Relaxed structures: P4mm BaTiO3(100) on R-3m Ba3Nb2O8(01-12)

6 cells of BaTiO3(100) on 2 of Ba3Nb2O8(01-12), with [010] along [01-1-1]; the film is strained by −0.4% and −0.8% in the plane and +1.5% along its normal. The learned potential PET-MAD placed the film on the substrate, for up to three pairs of terminations. DFT then relaxed up to 6 Å on each side of the interface, with the rest of the substrate held and the rest of the film rigid, and the same atoms of each slab alone.

The interface (54 Ba, 16 Nb, 154 O and 30 Ti atoms), relaxed in r2SCAN+rVV10:
254
Lattice="0 7.9162 0 -12.0121 0 0 0 0 51.84" pbc="T T F"
O -6.554 5.894 6.735
O -0.548 5.894 6.735
Ba -8.877 4.947 7.312
Ba -2.871 4.947 7.312
O -6.55 0.85 7.703
O -0.544 0.85 7.703
Nb -6.055 7.051 8.069
Nb -0.049 7.051 8.069
O -10.221 6.821 8.537
O -4.215 6.821 8.537
O -10.353 3.398 8.901
O -4.347 3.398 8.901
O -7.542 3.591 9.033
O -1.536 3.591 9.033
Ba -8.752 1.135 9.179
Ba -2.746 1.135 9.179
O -7.221 6.671 9.48
O -1.215 6.671 9.48
Nb -11.928 3.256 9.884
Nb -5.923 3.256 9.884
O -6.07 1.651 10.782
O -0.064 1.651 10.782
Ba -8.991 5.156 10.927
Ba -2.985 5.156 10.927
O -11.775 4.549 11.2
O -5.769 4.549 11.2
O -9.079 7.822 11.537
O -3.073 7.822 11.537
Ba -6.01 7.215 11.892
Ba -0.004 7.215 11.892
O -8.968 2.883 12.092
O -2.962 2.883 12.092
Nb -9.009 1.216 12.857
Nb -3.003 1.216 12.857
O -10.517 5.683 13.569
O -7.501 5.683 13.569
O -4.511 5.683 13.569
O -1.495 5.683 13.569
Ba -6.006 3.359 13.742
Ba 0 3.359 13.742
O -10.517 1.036 13.914
O -7.501 1.036 13.914
O -4.511 1.036 13.914
O -1.495 1.036 13.914
Nb -9.009 5.503 14.626
Nb -3.003 5.503 14.626
O -9.009 3.849 15.432
O -3.003 3.849 15.432
Ba -6.006 7.45 15.606
Ba 0 7.45 15.606
O -9.009 6.827 15.918
O -3.003 6.827 15.918
O -6.006 2.17 16.242
O 0 2.17 16.242
Ba -9.009 1.547 16.553
Ba -3.003 1.547 16.553
O -6.006 5.148 16.727
O 0 5.148 16.727
Nb -6.006 3.494 17.533
Nb 0 3.494 17.533
O -10.504 0.045 18.245
O -7.514 0.045 18.245
O -4.498 0.045 18.245
O -1.508 0.045 18.245
Ba -9.009 5.638 18.418
Ba -3.003 5.638 18.418
O -10.504 3.314 18.59
O -7.514 3.314 18.59
O -4.498 3.314 18.59
O -1.508 3.314 18.59
Nb -6.006 7.781 19.302
Nb 0 7.781 19.302
O -5.957 6.065 19.944
O -11.863 6.141 20.131
Ba -2.972 1.792 20.235
Ba -9.074 1.809 20.27
O -11.944 1.251 20.55
O -5.967 1.15 20.701
O -2.564 7.256 20.813
O -3.141 4.32 20.944
O -8.768 4.379 20.971
Ba -6.018 4.021 21.397
O -8.804 7.394 21.41
Ba -0.026 3.809 21.532
Nb -2.966 5.861 21.931
Nb -8.945 5.737 22.225
O -4.574 6.05 22.827
Ba -0.001 7.874 22.795
O -10.64 5.548 22.958
Ba -6.333 0.114 23.138
O -1.732 1.93 23.065
O -10.517 2.056 23.099
O -1.564 5.613 23.084
O -7.417 5.599 23.224
O -7.88 1.877 24.149
O -4.311 1.677 24.208
Nb -2.582 1.796 24.693
Nb -9.588 1.907 24.689
O -10.088 0.002 25.083
O -1.988 7.865 25.118
O -2.159 3.645 25.244
Ba -11.904 5.485 25.202
O -9.968 3.721 25.258
Ba -3.917 5.662 25.305
O -9.864 1.794 26.938
O -2.084 1.754 26.982
O -5.996 5.783 27.005
Ti -9.774 7.658 26.951
Ti -9.728 3.787 27.111
O -1.984 5.743 27.085
O -9.996 5.752 27.129
O -7.979 7.695 27.095
O -4.114 7.684 27.057
Ti -1.8 7.686 27.079
O -0.015 7.667 27.136
O -6.033 1.782 27.21
Ti -1.869 3.671 27.158
O -0.069 3.744 27.19
O -7.938 3.794 27.221
O -4.119 3.786 27.155
Ti -5.944 3.611 27.339
Ti -5.927 7.64 27.324
Ba -11.875 1.735 29.032
Ba -7.984 1.721 29.119
Ba -3.906 1.714 29.086
O -9.961 3.721 29.138
O -2.019 3.702 29.136
Ba -11.913 5.71 29.107
Ba -7.961 5.721 29.119
Ba -3.897 5.696 29.135
O -9.95 7.738 29.145
O -5.977 7.659 29.145
O -1.981 7.735 29.113
O -5.98 3.765 29.164
O -9.984 1.789 31.136
O -5.979 1.782 31.125
O -1.971 1.781 31.131
Ti -9.876 3.678 31.119
O -8.004 3.743 31.138
O -4.022 3.739 31.144
Ti -1.858 3.663 31.123
O -0.007 3.74 31.115
O -9.979 5.742 31.117
O -5.976 5.743 31.147
O -1.972 5.747 31.108
Ti -9.881 7.644 31.087
Ti -1.854 7.645 31.105
O -7.993 7.705 31.14
O -4.024 7.705 31.134
O -0.001 7.707 31.115
Ti -5.875 3.663 31.187
Ti -5.881 7.624 31.202
Ba -11.93 1.728 33.127
Ba -7.926 1.728 33.127
Ba -3.921 1.728 33.127
O -9.979 3.746 33.124
O -5.975 3.746 33.124
O -1.971 3.746 33.124
Ba -11.93 5.686 33.127
Ba -7.926 5.686 33.127
Ba -3.921 5.686 33.127
O -9.979 7.705 33.124
O -5.975 7.705 33.124
O -1.971 7.705 33.124
O -9.989 1.799 35.144
O -5.985 1.799 35.144
O -1.981 1.799 35.144
Ti -9.874 3.657 35.147
Ti -5.87 3.657 35.147
Ti -1.866 3.657 35.147
O -8.019 3.767 35.144
O -4.015 3.767 35.144
O -0.011 3.767 35.144
O -9.989 5.757 35.144
O -5.985 5.757 35.144
O -1.981 5.757 35.144
Ti -9.874 7.615 35.147
Ti -5.87 7.615 35.147
Ti -1.866 7.615 35.147
O -8.019 7.725 35.144
O -4.015 7.725 35.144
O -0.011 7.725 35.144
Ba -11.93 1.728 37.163
Ba -7.926 1.728 37.163
Ba -3.921 1.728 37.163
O -9.979 3.746 37.161
O -5.975 3.746 37.161
O -1.971 3.746 37.161
Ba -11.93 5.686 37.163
Ba -7.926 5.686 37.163
Ba -3.921 5.686 37.163
O -9.979 7.705 37.161
O -5.975 7.705 37.161
O -1.971 7.705 37.161
O -9.989 1.799 39.181
O -5.985 1.799 39.181
O -1.981 1.799 39.181
Ti -9.874 3.657 39.184
Ti -5.87 3.657 39.184
Ti -1.866 3.657 39.184
O -8.019 3.767 39.181
O -4.015 3.767 39.181
O -0.011 3.767 39.181
O -9.989 5.757 39.181
O -5.985 5.757 39.181
O -1.981 5.757 39.181
Ti -9.874 7.615 39.184
Ti -5.87 7.615 39.184
Ti -1.866 7.615 39.184
O -8.019 7.725 39.181
O -4.015 7.725 39.181
O -0.011 7.725 39.181
Ba -11.936 1.733 41.156
Ba -7.932 1.733 41.156
Ba -3.928 1.733 41.156
O -9.978 3.744 41.16
O -5.973 3.744 41.16
O -1.97 3.744 41.16
Ba -11.936 5.691 41.156
Ba -7.932 5.691 41.156
Ba -3.928 5.691 41.156
O -9.978 7.702 41.16
O -5.973 7.702 41.16
O -1.97 7.702 41.16
O -9.972 1.766 43.199
O -5.968 1.766 43.199
O -1.964 1.766 43.199
O -11.988 3.734 43.205
Ti -9.915 3.702 43.216
O -7.984 3.734 43.205
Ti -5.91 3.702 43.216
O -3.98 3.734 43.205
Ti -1.907 3.702 43.216
O -9.972 5.724 43.199
O -5.968 5.724 43.199
O -1.964 5.724 43.199
O -11.988 7.692 43.205
Ti -9.915 7.661 43.216
O -7.984 7.692 43.205
Ti -5.91 7.661 43.216
O -3.98 7.692 43.205
Ti -1.907 7.661 43.216
Ba -11.94 1.738 45.077
Ba -7.936 1.738 45.077
Ba -3.932 1.738 45.077
O -9.977 3.741 45.116
O -5.973 3.741 45.116
O -1.969 3.741 45.116
Ba -11.94 5.697 45.077
Ba -7.936 5.697 45.077
Ba -3.932 5.697 45.077
O -9.977 7.699 45.116
O -5.973 7.699 45.116
O -1.969 7.699 45.116

The strained slab of P4mm BaTiO3(100) alone (30 Ba, 90 O and 30 Ti atoms), relaxed in r2SCAN+rVV10:
150
Lattice="0 7.9162 0 -12.0121 0 0 0 0 32" pbc="T T F"
O -10.025 1.835 7.015
O -6.022 1.835 7.015
O -2.017 1.835 7.015
O -8.071 3.777 7.025
O -4.067 3.778 7.025
O -0.063 3.778 7.025
O -10.026 5.793 7.014
O -6.021 5.793 7.015
O -2.018 5.793 7.015
O -8.071 7.736 7.025
O -4.067 7.735 7.025
O -0.063 7.735 7.025
Ti -9.871 3.66 7.135
Ti -5.867 3.66 7.135
Ti -1.863 3.66 7.135
Ti -9.871 7.618 7.135
Ti -5.867 7.618 7.135
Ti -1.863 7.618 7.135
Ba -11.939 1.735 8.937
Ba -7.935 1.735 8.937
Ba -3.931 1.735 8.937
Ba -11.939 5.693 8.937
Ba -7.935 5.693 8.937
Ba -3.931 5.694 8.937
O -9.984 3.749 9.016
O -5.98 3.749 9.016
O -1.976 3.749 9.016
O -9.984 7.707 9.016
O -5.98 7.707 9.016
O -1.976 7.707 9.016
O -9.986 1.791 11.02
O -5.981 1.79 11.02
O -1.977 1.79 11.02
Ti -9.871 3.665 11.033
O -8.018 3.747 11.02
Ti -5.867 3.666 11.033
O -4.014 3.747 11.02
Ti -1.863 3.666 11.033
O -0.01 3.747 11.02
O -9.985 5.748 11.02
O -5.981 5.748 11.02
O -1.977 5.748 11.02
Ti -9.871 7.623 11.033
Ti -5.867 7.624 11.033
Ti -1.863 7.624 11.033
O -8.018 7.705 11.02
O -4.014 7.705 11.02
O -0.01 7.705 11.02
Ba -11.93 1.728 13.008
Ba -7.926 1.728 13.008
Ba -3.922 1.728 13.008
O -9.979 3.746 13.005
O -5.975 3.746 13.005
O -1.971 3.746 13.005
Ba -11.93 5.686 13.008
Ba -7.926 5.686 13.008
Ba -3.922 5.686 13.008
O -9.979 7.704 13.005
O -5.975 7.704 13.005
O -1.971 7.704 13.005
O -9.99 1.799 15.025
O -5.986 1.799 15.025
O -1.982 1.799 15.025
Ti -9.875 3.657 15.028
Ti -5.871 3.657 15.028
Ti -1.867 3.657 15.028
O -8.02 3.767 15.025
O -4.016 3.767 15.025
O -0.012 3.767 15.025
O -9.99 5.757 15.025
O -5.986 5.757 15.025
O -1.982 5.757 15.025
Ti -9.875 7.615 15.028
Ti -5.871 7.615 15.028
Ti -1.867 7.615 15.028
O -8.02 7.725 15.025
O -4.016 7.725 15.025
O -0.012 7.725 15.025
Ba -11.93 1.728 17.044
Ba -7.926 1.728 17.044
Ba -3.922 1.728 17.044
O -9.979 3.746 17.042
O -5.975 3.746 17.042
O -1.971 3.746 17.042
Ba -11.93 5.686 17.044
Ba -7.926 5.686 17.044
Ba -3.922 5.686 17.044
O -9.979 7.704 17.042
O -5.975 7.704 17.042
O -1.971 7.704 17.042
O -9.99 1.799 19.062
O -5.986 1.799 19.062
O -1.982 1.799 19.062
Ti -9.875 3.657 19.065
Ti -5.871 3.657 19.065
Ti -1.867 3.657 19.065
O -8.02 3.767 19.062
O -4.016 3.767 19.062
O -0.012 3.767 19.062
O -9.99 5.757 19.062
O -5.986 5.757 19.062
O -1.982 5.757 19.062
Ti -9.875 7.615 19.065
Ti -5.871 7.615 19.065
Ti -1.867 7.615 19.065
O -8.02 7.725 19.062
O -4.016 7.725 19.062
O -0.012 7.725 19.062
Ba -11.936 1.733 21.036
Ba -7.932 1.733 21.036
Ba -3.928 1.733 21.036
O -9.978 3.744 21.041
O -5.974 3.744 21.041
O -1.97 3.744 21.041
Ba -11.936 5.691 21.036
Ba -7.932 5.691 21.036
Ba -3.928 5.691 21.036
O -9.978 7.702 21.041
O -5.974 7.702 21.041
O -1.97 7.702 21.041
O -9.972 1.765 23.08
O -5.968 1.765 23.08
O -1.964 1.765 23.08
O -11.989 3.734 23.086
Ti -9.915 3.702 23.097
O -7.985 3.734 23.086
Ti -5.911 3.702 23.097
O -3.981 3.734 23.086
Ti -1.907 3.702 23.097
O -9.972 5.723 23.08
O -5.968 5.723 23.08
O -1.964 5.723 23.08
O -11.989 7.692 23.086
Ti -9.915 7.66 23.097
O -7.985 7.692 23.086
Ti -5.911 7.66 23.097
O -3.981 7.692 23.086
Ti -1.907 7.66 23.097
Ba -11.941 1.738 24.958
Ba -7.937 1.738 24.958
Ba -3.933 1.738 24.958
O -9.977 3.741 24.997
O -5.973 3.741 24.997
O -1.969 3.741 24.997
Ba -11.941 5.696 24.958
Ba -7.937 5.696 24.958
Ba -3.933 5.696 24.958
O -9.977 7.699 24.997
O -5.973 7.699 24.997
O -1.969 7.699 24.997

The interface (54 Ba, 16 Nb, 154 O and 30 Ti atoms), relaxed in r2SCAN+rVV10:
254
Lattice="0 7.9162 0 -12.0121 0 0 0 0 53.76" pbc="T T F"
O -6.554 5.894 7.425
O -0.548 5.894 7.425
Ba -8.877 4.947 8.001
Ba -2.871 4.947 8.001
O -6.55 0.85 8.392
O -0.544 0.85 8.392
Nb -6.055 7.051 8.759
Nb -0.049 7.051 8.759
O -10.221 6.821 9.227
O -4.215 6.821 9.227
O -10.353 3.398 9.59
O -4.347 3.398 9.59
O -7.542 3.591 9.722
O -1.536 3.591 9.722
Ba -8.752 1.135 9.868
Ba -2.746 1.135 9.868
O -7.221 6.671 10.17
O -1.215 6.671 10.17
Nb -11.928 3.256 10.574
Nb -5.923 3.256 10.574
O -6.07 1.651 11.472
O -0.064 1.651 11.472
Ba -8.991 5.156 11.617
Ba -2.985 5.156 11.617
O -11.775 4.549 11.89
O -5.769 4.549 11.89
O -9.079 7.822 12.226
O -3.073 7.822 12.226
Ba -6.01 7.215 12.582
Ba -0.004 7.215 12.582
O -8.968 2.883 12.782
O -2.962 2.883 12.782
Nb -9.009 1.216 13.547
Nb -3.003 1.216 13.547
O -10.517 5.683 14.259
O -7.501 5.683 14.259
O -4.511 5.683 14.259
O -1.495 5.683 14.259
Ba -6.006 3.359 14.431
Ba 0 3.359 14.431
O -10.517 1.036 14.604
O -7.501 1.036 14.604
O -4.511 1.036 14.604
O -1.495 1.036 14.604
Nb -9.009 5.503 15.316
Nb -3.003 5.503 15.316
O -9.009 3.849 16.121
O -3.003 3.849 16.121
Ba -6.006 7.45 16.295
Ba 0 7.45 16.295
O -9.009 6.827 16.607
O -3.003 6.827 16.607
O -6.006 2.17 16.931
O 0 2.17 16.931
Ba -9.009 1.547 17.243
Ba -3.003 1.547 17.243
O -6.006 5.148 17.417
O 0 5.148 17.417
Nb -6.006 3.494 18.223
Nb 0 3.494 18.223
O -10.504 0.045 18.935
O -7.514 0.045 18.935
O -4.498 0.045 18.935
O -1.508 0.045 18.935
Ba -9.009 5.638 19.107
Ba -3.003 5.638 19.107
O -10.504 3.314 19.279
O -7.514 3.314 19.279
O -4.498 3.314 19.279
O -1.508 3.314 19.279
Nb -6.006 7.781 19.991
Nb 0 7.781 19.991
O -0.004 6.096 20.702
O -5.946 6.149 20.831
Ba -3.023 1.729 20.991
Ba -8.958 1.843 20.953
O -5.966 1.212 21.25
O -0.158 1.163 21.333
O -9.095 4.465 21.634
O -2.793 4.418 21.709
Ba -11.99 3.871 21.883
O -9.12 7.399 21.905
Ba -5.919 3.835 22.045
O -2.815 7.333 22.404
Nb -9.08 5.837 22.869
Nb -2.945 5.628 23.112
O -4.04 2.106 23.386
O -7.471 2.145 23.588
O -10.562 2.21 23.57
Ba -5.846 7.825 23.583
Ba -0.145 7.914 23.744
O -4.638 5.404 23.829
O -10.668 5.633 23.81
O -7.476 5.671 23.779
O -1.446 5.421 24.192
Nb -9.027 1.878 24.58
Nb -3.399 1.861 25.119
O -1.494 1.885 25.188
O -9.147 0.211 25.301
O -4.223 0.273 25.587
Ba -11.639 4.105 25.636
Ba -6.529 4.379 25.729
O -9.029 3.263 25.813
O -4.2 3.219 26.044
O -11.265 4.999 28.081
O -7.046 5.071 28.177
Ba -9.116 7.067 28.206
Ba -1.132 7.036 28.346
Ba -5.002 7.113 28.269
O -11.187 1.134 28.365
O -7.104 1.123 28.377
O -3.093 1.098 28.448
Ba -9.113 3.042 28.436
O -3.117 5.113 28.439
Ba -5.019 3.019 28.516
Ba -1.22 2.995 28.45
Ti -11.095 1.044 30.232
Ti -7.084 1.033 30.235
Ti -7.038 5.046 30.25
O -9.193 5.094 30.155
O -11.158 7.03 30.201
O -7.15 7.037 30.231
Ti -3.071 1.043 30.334
O -9.159 1.073 30.271
O -5.142 1.069 30.324
O -1.133 1.091 30.333
O -11.153 3.115 30.262
O -7.139 3.128 30.275
O -3.114 3.098 30.347
Ti -11.091 5.024 30.277
O -5.167 5.089 30.286
Ti -3.05 5.058 30.282
O -1.127 5.076 30.283
O -3.115 7.05 30.342
O -11.118 5.073 32.241
O -11.135 1.104 32.313
O -7.149 1.108 32.318
O -3.136 1.114 32.339
Ba -9.094 3.047 32.294
Ba -5.104 3.06 32.323
Ba -1.09 3.058 32.323
O -7.159 5.079 32.262
O -3.139 5.08 32.342
Ba -9.099 7.027 32.285
Ba -5.106 7.02 32.32
Ba -1.083 7.019 32.326
Ti -11.041 1.026 34.295
Ti -7.037 1.026 34.295
Ti -3.033 1.026 34.295
O -9.186 1.136 34.292
O -5.182 1.136 34.292
O -1.178 1.136 34.292
O -11.156 3.125 34.292
O -7.152 3.125 34.292
O -3.148 3.125 34.292
Ti -11.041 4.984 34.295
Ti -7.037 4.984 34.295
Ti -3.033 4.984 34.295
O -9.186 5.094 34.292
O -5.182 5.094 34.292
O -1.178 5.094 34.292
O -11.156 7.084 34.292
O -7.152 7.084 34.292
O -3.148 7.084 34.292
O -11.146 1.115 36.309
O -7.141 1.115 36.309
O -3.137 1.115 36.309
Ba -9.092 3.055 36.311
Ba -5.088 3.055 36.311
Ba -1.084 3.055 36.311
O -11.146 5.073 36.309
O -7.141 5.073 36.309
O -3.137 5.073 36.309
Ba -9.092 7.013 36.311
Ba -5.088 7.013 36.311
Ba -1.084 7.013 36.311
Ti -11.041 1.026 38.332
Ti -7.037 1.026 38.332
Ti -3.033 1.026 38.332
O -9.186 1.136 38.328
O -5.182 1.136 38.328
O -1.178 1.136 38.328
O -11.156 3.125 38.328
O -7.152 3.125 38.328
O -3.148 3.125 38.328
Ti -11.041 4.984 38.332
Ti -7.037 4.984 38.332
Ti -3.033 4.984 38.332
O -9.186 5.094 38.328
O -5.182 5.094 38.328
O -1.178 5.094 38.328
O -11.156 7.084 38.328
O -7.152 7.084 38.328
O -3.148 7.084 38.328
O -11.146 1.115 40.345
O -7.141 1.115 40.345
O -3.137 1.115 40.345
Ba -9.092 3.055 40.348
Ba -5.088 3.055 40.348
Ba -1.084 3.055 40.348
O -11.146 5.073 40.345
O -7.141 5.073 40.345
O -3.137 5.073 40.345
Ba -9.092 7.013 40.348
Ba -5.088 7.013 40.348
Ba -1.084 7.013 40.348
Ti -11.038 1.03 42.318
Ti -7.034 1.03 42.318
Ti -3.03 1.03 42.318
O -9.188 1.119 42.333
O -5.184 1.119 42.333
O -1.18 1.119 42.333
O -11.157 3.124 42.334
O -7.153 3.124 42.334
O -3.149 3.124 42.334
Ti -11.038 4.988 42.318
Ti -7.034 4.988 42.318
Ti -3.03 4.988 42.318
O -9.188 5.077 42.333
O -5.184 5.077 42.333
O -1.18 5.077 42.333
O -11.157 7.082 42.334
O -7.153 7.082 42.334
O -3.149 7.082 42.334
O -11.149 1.118 44.331
O -7.145 1.118 44.331
O -3.141 1.118 44.331
O -11.149 5.076 44.331
O -7.145 5.076 44.331
O -3.141 5.076 44.331
Ba -9.096 3.058 44.409
Ba -5.092 3.058 44.409
Ba -1.088 3.058 44.409
Ba -9.096 7.016 44.409
Ba -5.092 7.016 44.409
Ba -1.088 7.016 44.409
Ti -11.035 1.026 46.219
Ti -7.031 1.026 46.219
Ti -3.027 1.026 46.219
Ti -11.035 4.984 46.219
Ti -7.031 4.984 46.219
Ti -3.027 4.984 46.219
O -9.235 1.145 46.333
O -5.231 1.145 46.333
O -1.227 1.145 46.333
O -9.235 5.104 46.333
O -5.231 5.104 46.333
O -1.227 5.104 46.333
O -11.19 3.164 46.35
O -7.186 3.164 46.35
O -3.182 3.164 46.35
O -11.19 7.122 46.35
O -7.186 7.122 46.35
O -3.182 7.122 46.35

The strained slab of P4mm BaTiO3(100) alone (30 Ba, 90 O and 30 Ti atoms), relaxed in r2SCAN+rVV10:
150
Lattice="0 7.9162 0 -12.0121 0 0 0 0 32" pbc="T T F"
O -11.152 1.108 7
O -7.149 1.108 7
O -3.145 1.108 7
Ba -9.114 3.072 7.041
Ba -5.109 3.073 7.04
Ba -1.106 3.072 7.041
O -11.153 5.067 7
O -7.149 5.066 7
O -3.145 5.066 7
Ba -9.114 7.03 7.04
Ba -5.11 7.031 7.041
Ba -1.105 7.031 7.04
Ti -11.089 1.083 8.904
O -9.162 1.105 8.918
Ti -7.086 1.084 8.904
O -5.159 1.104 8.918
Ti -3.081 1.084 8.904
O -1.155 1.105 8.917
O -11.147 3.09 8.921
O -7.143 3.089 8.921
O -3.139 3.089 8.921
Ti -11.089 5.041 8.904
Ti -7.085 5.042 8.904
Ti -3.081 5.042 8.904
O -9.163 5.063 8.918
O -5.159 5.062 8.918
O -1.155 5.062 8.917
O -11.147 7.048 8.922
O -7.143 7.047 8.921
O -3.139 7.047 8.921
O -11.155 1.113 10.951
O -7.15 1.112 10.951
O -3.146 1.112 10.951
Ba -9.112 3.066 10.963
Ba -5.108 3.066 10.963
Ba -1.104 3.065 10.963
O -11.155 5.071 10.951
O -7.15 5.07 10.951
O -3.146 5.071 10.951
Ba -9.112 7.024 10.963
Ba -5.108 7.024 10.963
Ba -1.104 7.024 10.964
Ti -11.051 1.027 12.94
Ti -7.047 1.027 12.94
Ti -3.043 1.027 12.94
O -9.197 1.138 12.936
O -5.193 1.138 12.936
O -1.189 1.138 12.936
O -11.167 3.127 12.937
O -7.163 3.127 12.937
O -3.159 3.127 12.937
Ti -11.051 4.985 12.94
Ti -7.047 4.985 12.94
Ti -3.043 4.985 12.94
O -9.197 5.096 12.936
O -5.193 5.096 12.936
O -1.189 5.096 12.936
O -11.167 7.085 12.937
O -7.163 7.085 12.937
O -3.159 7.085 12.937
O -11.156 1.117 14.954
O -7.152 1.117 14.954
O -3.148 1.117 14.954
Ba -9.103 3.057 14.956
Ba -5.099 3.057 14.956
Ba -1.095 3.057 14.956
O -11.156 5.075 14.954
O -7.152 5.075 14.954
O -3.148 5.075 14.954
Ba -9.103 7.015 14.956
Ba -5.099 7.015 14.956
Ba -1.095 7.015 14.956
Ti -11.051 1.027 16.977
Ti -7.047 1.027 16.977
Ti -3.043 1.027 16.977
O -9.197 1.138 16.973
O -5.193 1.138 16.973
O -1.189 1.138 16.973
O -11.167 3.127 16.973
O -7.163 3.127 16.973
O -3.159 3.127 16.973
Ti -11.051 4.985 16.977
Ti -7.047 4.985 16.977
Ti -3.043 4.985 16.977
O -9.197 5.096 16.973
O -5.193 5.096 16.973
O -1.189 5.096 16.973
O -11.167 7.085 16.973
O -7.163 7.085 16.973
O -3.159 7.085 16.973
O -11.156 1.117 18.99
O -7.152 1.117 18.99
O -3.148 1.117 18.99
Ba -9.103 3.057 18.993
Ba -5.099 3.057 18.993
Ba -1.095 3.057 18.993
O -11.156 5.075 18.99
O -7.152 5.075 18.99
O -3.148 5.075 18.99
Ba -9.103 7.015 18.993
Ba -5.099 7.015 18.993
Ba -1.095 7.015 18.993
Ti -11.049 1.032 20.962
Ti -7.045 1.032 20.962
Ti -3.041 1.032 20.962
O -9.199 1.12 20.978
O -5.195 1.12 20.978
O -1.191 1.12 20.978
O -11.167 3.126 20.979
O -7.163 3.126 20.979
O -3.159 3.126 20.979
Ti -11.049 4.99 20.962
Ti -7.045 4.99 20.962
Ti -3.041 4.99 20.962
O -9.199 5.078 20.978
O -5.195 5.078 20.978
O -1.191 5.078 20.978
O -11.167 7.084 20.979
O -7.163 7.084 20.979
O -3.159 7.084 20.979
O -11.16 1.119 22.976
O -7.156 1.119 22.976
O -3.152 1.119 22.976
O -11.16 5.077 22.976
O -7.156 5.077 22.976
O -3.152 5.077 22.976
Ba -9.107 3.059 23.053
Ba -5.103 3.059 23.053
Ba -1.099 3.059 23.053
Ba -9.107 7.017 23.053
Ba -5.103 7.017 23.053
Ba -1.099 7.017 23.053
Ti -11.045 1.028 24.863
Ti -7.041 1.028 24.863
Ti -3.037 1.028 24.863
Ti -11.045 4.986 24.863
Ti -7.041 4.986 24.863
Ti -3.037 4.986 24.863
O -9.246 1.147 24.978
O -5.242 1.147 24.978
O -1.238 1.147 24.978
O -11.201 3.166 24.995
O -7.197 3.166 24.995
O -3.193 3.166 24.995
O -9.246 5.105 24.978
O -5.242 5.105 24.978
O -1.238 5.105 24.978
O -11.201 7.124 24.995
O -7.197 7.124 24.995
O -3.193 7.124 24.995
